Relaxed structures from a DFT study of ZrCp(NMe2)3 adsorbed on Si(100)-(2×1), with one H on each dimer atom

They can include metastable forms and reference structures, such as a clean host or a free molecule. Learned potentials proposed many of the starting structures, and made any amorphous part.

A slab (C11H47N3Si56Zr), relaxed in r2SCAN+rVV10 with the first 32 atoms held:
118
Lattice="10.8715 0 0 0 10.8715 0 0 0 34" pbc="T T F"
H 0.806 0.806 5.006
H 6.239 0.804 5
H 1.912 1.912 5.006
H 7.35 1.914 5
H 3.524 3.524 5.006
H 8.957 3.522 5
H 4.63 4.63 5.006
H 10.068 4.632 5
H 0.804 6.239 5
H 6.242 6.242 5.006
H 7.348 7.348 5.006
H 1.914 7.35 5
H 3.522 8.957 5
H 8.959 8.959 5.006
H 4.632 10.068 5
H 10.066 10.066 5.006
Si 0 0 5.928
Si 5.436 0 5.928
Si 2.718 2.718 5.928
Si 8.154 2.718 5.928
Si 0 5.436 5.928
Si 5.436 5.436 5.928
Si 2.718 8.154 5.928
Si 8.154 8.154 5.928
Si 4.077 1.359 7.287
Si 9.513 1.359 7.287
Si 1.359 4.077 7.287
Si 6.795 4.077 7.287
Si 4.077 6.795 7.287
Si 9.513 6.795 7.287
Si 1.359 9.513 7.287
Si 6.795 9.513 7.287
Si 8.128 0.025 8.643
Si 5.459 2.695 8.644
Si 10.85 2.741 8.644
Si 8.176 5.412 8.644
Si 2.696 5.457 8.644
Si 0.025 8.13 8.642
Si 5.413 8.179 8.644
Si 2.742 10.848 8.644
Si 1.363 1.36 9.919
Si 4.077 4.075 9.921
Si 6.794 6.796 9.917
Si 9.513 9.513 9.911
Si 6.791 1.359 10.086
Si 9.511 4.074 10.083
Si 1.363 6.796 10.082
Si 4.081 9.517 10.087
Si 10.867 0.003 11.226
Si 2.725 2.711 11.242
Si 5.432 5.441 11.234
Si 8.158 8.154 11.228
Si 5.437 0.003 11.497
Si 8.149 2.717 11.485
Si 0.002 5.434 11.476
Si 2.723 8.156 11.482
Si 9.583 1.279 12.725
Si 1.434 4.001 12.717
Si 6.716 4.158 12.721
Si 4.156 6.726 12.733
Si 9.441 6.867 12.716
Si 6.879 9.434 12.723
Si 1.282 9.592 12.709
Si 4.004 1.436 12.754
Si 2.189 0.508 13.941
Si 0.497 2.217 13.936
Si 3.215 4.936 13.94
Si 7.653 5.942 13.937
Si 5.956 7.65 13.943
Si 10.377 8.653 13.931
Si 8.671 10.351 13.946
Si 4.928 3.246 13.954
H 2.507 0.115 15.344
H 0.122 2.594 15.333
H 2.819 5.296 15.335
H 8.038 5.555 15.327
H 5.62 8.041 15.343
H 10.779 8.269 15.317
H 8.302 10.704 15.347
H 5.736 0.301 15.353
H 5.315 2.915 15.357
H 4.632 10.001 16.088
C 5.227 0.022 16.295
H 5.279 5.924 16.386
H 3.4 7.62 16.352
H 4.532 0.848 16.526
H 7.785 8.387 16.72
H 7.487 1.329 16.765
H 8.934 7.182 17.316
H 9.377 8.904 17.288
C 5.447 6.207 17.439
C 3.624 7.752 17.423
N 6.169 10.657 17.357
C 8.553 8.2 17.483
C 6.936 0.974 17.651
H 6.51 6.081 17.652
N 5.032 7.566 17.695
H 3.298 8.762 17.695
H 6.297 1.811 17.982
H 2.996 7.036 17.977
H 4.884 5.485 18.052
H 7.672 0.781 18.437
Zr 6.084 9.049 18.68
N 8.013 8.355 18.824
H 9.411 7.06 19.722
H 9.884 8.763 19.712
C 9.022 8.085 19.816
H 3.371 10.239 19.812
H 5.522 0.899 20.269
C 4.299 9.908 20.255
C 5.433 10.721 20.504
H 3.929 7.746 20.645
C 4.59 8.598 20.703
H 8.623 8.2 20.823
C 6.428 9.91 21.084
C 5.91 8.594 21.202
H 7.418 10.231 21.374
H 6.431 7.737 21.601

A slab (C11H47N3Si56Zr), relaxed in r2SCAN+rVV10 with the first 32 atoms held:
118
Lattice="10.8715 0 0 0 10.8715 0 0 0 34" pbc="T T F"
H 0.806 0.806 5.006
H 6.239 0.804 5
H 1.912 1.912 5.006
H 7.35 1.914 5
H 3.524 3.524 5.006
H 8.957 3.522 5
H 4.63 4.63 5.006
H 10.068 4.632 5
H 0.804 6.239 5
H 6.242 6.242 5.006
H 7.348 7.348 5.006
H 1.914 7.35 5
H 3.522 8.957 5
H 8.959 8.959 5.006
H 4.632 10.068 5
H 10.066 10.066 5.006
Si 0 0 5.928
Si 5.436 0 5.928
Si 2.718 2.718 5.928
Si 8.154 2.718 5.928
Si 0 5.436 5.928
Si 5.436 5.436 5.928
Si 2.718 8.154 5.928
Si 8.154 8.154 5.928
Si 4.077 1.359 7.287
Si 9.513 1.359 7.287
Si 1.359 4.077 7.287
Si 6.795 4.077 7.287
Si 4.077 6.795 7.287
Si 9.513 6.795 7.287
Si 1.359 9.513 7.287
Si 6.795 9.513 7.287
Si 8.13 0.025 8.643
Si 5.458 2.695 8.645
Si 10.848 2.741 8.644
Si 8.178 5.412 8.644
Si 2.697 5.458 8.644
Si 0.024 8.128 8.643
Si 5.414 8.176 8.645
Si 2.743 10.849 8.643
Si 1.361 1.361 9.917
Si 4.079 4.078 9.921
Si 6.795 6.792 9.92
Si 9.512 9.511 9.911
Si 6.796 1.362 10.085
Si 9.511 4.076 10.087
Si 1.359 6.79 10.083
Si 4.08 9.514 10.083
Si 2.714 2.723 11.236
Si 5.442 5.431 11.241
Si 8.153 8.157 11.231
Si 0.001 10.868 11.223
Si 5.439 0.004 11.485
Si 8.152 2.719 11.492
Si 0 5.431 11.487
Si 2.721 8.15 11.477
Si 9.595 1.279 12.715
Si 4.001 1.44 12.722
Si 1.43 3.997 12.739
Si 6.718 4.15 12.748
Si 4.155 6.72 12.721
Si 9.436 6.872 12.719
Si 6.875 9.441 12.727
Si 1.285 9.583 12.711
Si 2.213 0.499 13.927
Si 0.503 2.195 13.948
Si 3.22 4.939 13.947
Si 7.647 5.957 13.946
Si 5.94 7.654 13.941
Si 10.373 8.655 13.937
Si 8.676 10.361 13.936
Si 4.914 3.228 13.957
H 2.614 0.095 15.308
H 0.105 2.517 15.35
H 2.855 5.336 15.339
H 8.035 5.619 15.346
H 5.563 8.03 15.337
H 10.752 8.276 15.332
H 8.328 10.745 15.334
H 5.262 2.844 15.357
H 7.968 2.573 15.469
H 2.279 2.898 16.258
H 9.104 3.571 16.387
C 8.193 2.973 16.475
H 6.795 0.738 16.615
H 0.514 4.615 16.64
H 7.368 3.654 16.736
H 0.985 10.393 16.952
H 2.371 1.508 17.346
C 2.135 2.57 17.303
H 9.29 9.731 17.33
N 8.344 1.919 17.451
C 7.118 1.165 17.578
C 0.511 4.257 17.684
N 0.794 2.832 17.758
H 6.293 1.804 17.931
H 2.88 3.118 17.901
C 0.455 10.426 17.893
H 10.406 4.491 18.118
C 9.975 10.07 18.092
H 1.263 4.844 18.232
H 7.23 0.345 18.289
Zr 10.092 1.73 18.55
C 0.989 10.835 19.141
H 1.998 0.303 19.322
C 9.667 10.274 19.457
H 8.71 10.104 19.93
H 7.517 2.925 19.965
C 10.836 10.742 20.107
N 9.597 2.875 20.198
C 8.279 3.178 20.705
H 0.748 3.004 20.752
H 8.178 4.249 20.939
H 0.05 0.122 21.154
C 10.626 3.23 21.151
H 10.603 4.306 21.383
H 8.052 2.627 21.632
H 10.516 2.692 22.106

A slab (C11H47N3Si56Zr), relaxed in r2SCAN+rVV10 with the first 32 atoms held:
118
Lattice="10.8715 0 0 0 10.8715 0 0 0 34" pbc="T T F"
H 0.806 0.806 5.006
H 6.239 0.804 5
H 1.912 1.912 5.006
H 7.35 1.914 5
H 3.524 3.524 5.006
H 8.957 3.522 5
H 4.63 4.63 5.006
H 10.068 4.632 5
H 0.804 6.239 5
H 6.242 6.242 5.006
H 7.348 7.348 5.006
H 1.914 7.35 5
H 3.522 8.957 5
H 8.959 8.959 5.006
H 4.632 10.068 5
H 10.066 10.066 5.006
Si 0 0 5.928
Si 5.436 0 5.928
Si 2.718 2.718 5.928
Si 8.154 2.718 5.928
Si 0 5.436 5.928
Si 5.436 5.436 5.928
Si 2.718 8.154 5.928
Si 8.154 8.154 5.928
Si 4.077 1.359 7.287
Si 9.513 1.359 7.287
Si 1.359 4.077 7.287
Si 6.795 4.077 7.287
Si 4.077 6.795 7.287
Si 9.513 6.795 7.287
Si 1.359 9.513 7.287
Si 6.795 9.513 7.287
Si 8.132 0.022 8.645
Si 5.46 2.696 8.643
Si 10.847 2.743 8.643
Si 8.176 5.414 8.645
Si 2.693 5.459 8.644
Si 0.024 8.131 8.644
Si 5.415 8.176 8.644
Si 2.742 10.846 8.642
Si 1.358 1.358 9.911
Si 4.079 4.079 9.916
Si 6.796 6.796 9.922
Si 9.513 9.511 9.92
Si 6.798 1.361 10.083
Si 9.513 4.08 10.085
Si 1.356 6.794 10.086
Si 4.077 9.509 10.083
Si -0.001 0.004 11.231
Si 2.719 2.714 11.222
Si 5.431 5.441 11.237
Si 8.16 8.149 11.241
Si 8.155 2.722 11.487
Si 10.868 5.437 11.492
Si 2.717 8.149 11.487
Si 5.439 10.869 11.476
Si 9.593 1.289 12.728
Si 4.004 1.431 12.712
Si 1.441 3.997 12.712
Si 6.716 4.158 12.724
Si 4.146 6.716 12.739
Si 9.435 6.869 12.749
Si 6.872 9.438 12.72
Si 1.282 9.591 12.718
Si 2.221 0.501 13.935
Si 0.525 2.207 13.935
Si 4.927 3.219 13.931
Si 3.217 4.915 13.948
Si 5.937 7.659 13.946
Si 10.364 8.677 13.944
Si 8.657 10.373 13.941
Si 7.63 5.947 13.956
H 2.598 0.126 15.332
H 0.187 2.587 15.335
H 5.32 2.816 15.314
H 2.81 5.236 15.348
H 5.575 8.056 15.339
H 10.753 8.344 15.345
H 8.279 10.748 15.337
H 10.687 5.361 15.44
H 7.975 5.564 15.357
H 4.988 5.59 16.254
H 0.916 6.341 16.417
H 9.489 3.504 16.49
C 0.009 5.731 16.465
H 3.25 7.358 16.545
H 10.043 6.397 16.726
H 3.717 2.264 17.105
C 4.823 5.304 17.309
H 1.139 1.61 17.396
H 5.033 4.239 17.394
N 0.146 4.646 17.408
C 9.798 3.877 17.479
C 3.241 7.043 17.602
N 3.482 5.615 17.736
H 8.962 4.489 17.856
H 5.573 5.857 17.896
C 3.146 2.338 18.019
H 2.275 7.323 18.031
H 9.909 3.019 18.143
H 4.014 7.629 18.121
C 1.788 1.985 18.174
Zr 1.886 4.539 18.531
C 3.622 2.808 19.269
C 1.418 2.251 19.512
H 4.62 3.162 19.476
H 10.138 5.797 19.801
H 0.441 2.098 19.948
N 1.34 5.786 20.084
C 2.555 2.754 20.192
C 0.008 6.113 20.537
H 3.349 5.978 20.669
H 10.766 7.198 20.689
C 2.345 6.223 21.03
H 2.593 3.052 21.229
H 2.306 7.313 21.179
H 10.637 5.63 21.498
H 2.218 5.756 22.02

A slab (C11H47N3Si56Zr), relaxed in r2SCAN+rVV10 with the first 32 atoms held:
118
Lattice="10.8715 0 0 0 10.8715 0 0 0 34" pbc="T T F"
H 0.806 0.806 5.006
H 6.239 0.804 5
H 1.912 1.912 5.006
H 7.35 1.914 5
H 3.524 3.524 5.006
H 8.957 3.522 5
H 4.63 4.63 5.006
H 10.068 4.632 5
H 0.804 6.239 5
H 6.242 6.242 5.006
H 7.348 7.348 5.006
H 1.914 7.35 5
H 3.522 8.957 5
H 8.959 8.959 5.006
H 4.632 10.068 5
H 10.066 10.066 5.006
Si 0 0 5.928
Si 5.436 0 5.928
Si 2.718 2.718 5.928
Si 8.154 2.718 5.928
Si 0 5.436 5.928
Si 5.436 5.436 5.928
Si 2.718 8.154 5.928
Si 8.154 8.154 5.928
Si 4.077 1.359 7.287
Si 9.513 1.359 7.287
Si 1.359 4.077 7.287
Si 6.795 4.077 7.287
Si 4.077 6.795 7.287
Si 9.513 6.795 7.287
Si 1.359 9.513 7.287
Si 6.795 9.513 7.287
Si 8.132 0.024 8.644
Si 5.461 2.695 8.643
Si 10.846 2.74 8.645
Si 8.179 5.41 8.643
Si 2.695 5.46 8.643
Si 0.023 8.131 8.644
Si 5.413 8.176 8.643
Si 2.739 10.851 8.644
Si 1.354 1.359 9.92
Si 4.078 4.077 9.914
Si 6.797 6.792 9.914
Si 9.514 9.514 9.919
Si 6.8 1.363 10.086
Si 9.509 4.072 10.088
Si 1.355 6.792 10.083
Si 4.077 9.515 10.08
Si 10.869 -0.001 11.242
Si 2.713 2.724 11.227
Si 5.441 5.432 11.23
Si 8.154 8.152 11.229
Si 5.439 0.004 11.478
Si 8.155 2.716 11.502
Si 10.868 5.43 11.486
Si 2.714 8.156 11.475
Si 9.594 1.279 12.747
Si 3.998 1.438 12.709
Si 1.43 3.997 12.729
Si 6.713 4.152 12.742
Si 4.152 6.724 12.704
Si 9.432 6.867 12.722
Si 6.873 9.44 12.717
Si 1.285 9.583 12.728
Si 2.225 0.5 13.937
Si 4.903 3.23 13.938
Si 3.222 4.946 13.927
Si 7.629 5.964 13.939
Si 5.928 7.661 13.93
Si 10.37 8.645 13.945
Si 8.667 10.345 13.948
Si 0.523 2.201 13.958
H 2.637 0.119 15.321
H 5.221 2.848 15.343
H 2.876 5.348 15.322
H 7.985 5.625 15.348
H 5.548 8.035 15.326
H 10.742 8.251 15.338
H 8.281 10.687 15.347
H 0.166 2.565 15.361
H 7.736 3.312 15.608
H 0.433 4.924 15.673
H 8.907 2.115 16.178
H 7.175 1.797 16.342
C 7.944 2.583 16.406
H 9.785 5.194 16.546
H 0.062 10.646 16.489
C 10.858 5.044 16.674
H 2.187 3.399 16.871
H 1.105 1.042 17.143
H 0.415 5.964 17.104
H 6.428 4.585 17.261
C 0.395 0.263 17.424
N 0.232 3.896 17.513
N 7.965 3.216 17.714
H 8.861 10.074 17.709
C 1.637 3.697 17.779
H 5.876 3.078 17.999
C 6.691 3.821 18.009
H 0.939 10.368 18
N 10.155 0.812 18.157
H 2.12 4.608 18.169
H 1.788 2.9 18.517
Zr 9.763 2.797 18.626
C 9.229 10.653 18.571
H 6.702 4.301 18.987
H 8.354 0.216 19.065
H 9.688 9.936 19.271
H 8.431 5.221 20.295
H 0.228 5.067 20.445
C 9 4.339 20.547
C 10.406 4.26 20.629
C 8.469 3.057 20.846
H 7.423 2.792 20.859
C 10.748 2.926 20.955
C 9.547 2.188 21.105
H 0.877 2.538 21.086
H 9.478 1.139 21.35
